Relaxed crystal structures

ZnThN2 (R-3m), relaxed in r2SCAN+rVV10:
{"group": "R-3m", "cell": {"a": 3.808, "c": 17.288}, "sites": [["Zn", "3a", 0, 0, 0], ["Th", "3b", 0, 0, 0.5], ["N", "6c", 0, 0, 0.1043]]}

LiTh2N3 (Immm), relaxed in r2SCAN+rVV10:
{"group": "Immm", "cell": {"a": 3.814, "b": 3.399, "c": 13.324}, "sites": [["Li", "2a", 0, 0, 0], ["Th", "4i", 0, 0, 0.3564], ["N", "4i", 0, 0, 0.177], ["N", "2b", 0.5, 0, 0]]}

LiTh2N3 (Immm), relaxed in r2SCAN+rVV10:
{"group": "Immm", "cell": {"a": 4.555, "b": 3.749, "c": 11.618}, "sites": [["Li", "2a", 0, 0, 0], ["Th", "4i", 0, 0, 0.3447], ["N", "4j", 0.5, 0, 0.2897], ["N", "2b", 0.5, 0, 0]]}

NaTh2N3 (Immm), relaxed in r2SCAN+rVV10:
{"group": "Immm", "cell": {"a": 4.776, "b": 3.723, "c": 11.422}, "sites": [["Na", "2a", 0, 0, 0], ["Th", "4i", 0, 0, 0.3421], ["N", "4j", 0.5, 0, 0.2931], ["N", "2b", 0.5, 0, 0]]}

CuTh2N3 (Immm), relaxed in r2SCAN+rVV10:
{"group": "Immm", "cell": {"a": 4.049, "b": 3.908, "c": 12.595}, "sites": [["Cu", "2a", 0, 0, 0], ["Th", "4i", 0, 0, 0.3455], ["N", "4j", 0.5, 0, 0.2644], ["N", "2b", 0.5, 0, 0]]}

BaZnTh2N4 (P-3m1), relaxed in r2SCAN+rVV10:
{"group": "P-3m1", "cell": {"a": 3.785, "c": 12.185}, "sites": [["Zn", "1a", 0, 0, 0], ["Ba", "1b", 0, 0, 0.5], ["Th", "2d", "1/3", "2/3", 0.2356], ["N", "2c", 0, 0, 0.1481], ["N", "2d", "2/3", "1/3", 0.3398]]}

BaZnTh2N4 (R-3m), relaxed in r2SCAN+rVV10:
{"group": "R-3m", "cell": {"a": 3.805, "c": 39.025}, "sites": [["Zn", "3a", 0, 0, 0], ["Ba", "3b", 0, 0, 0.5], ["Th", "6c", 0, 0, 0.2595], ["N", "6c", 0, 0, 0.0462], ["N", "6c", 0, 0, 0.4361]]}

ZnThN2 (Cmc21), relaxed in r2SCAN+rVV10:
{"group": "Cmc2_1", "cell": {"a": 3.712, "b": 12.457, "c": 5.683}, "sites": [["Zn", "4a", 0, 0.0711, 0], ["Th", "4a", 0, 0.343, 0.0256], ["N", "4a", 0, 0.0691, 0.3367], ["N", "4a", 0, 0.1942, 0.7896]]}

BeThN2 (Cmc21), relaxed in r2SCAN+rVV10:
{"group": "Cmc2_1", "cell": {"a": 3.688, "b": 11.798, "c": 5.151}, "sites": [["Be", "4a", 0, 0.0673, 0], ["Th", "4a", 0, 0.3565, 0.0446], ["N", "4a", 0, 0.0502, 0.316], ["N", "4a", 0, 0.1867, 0.8337]]}
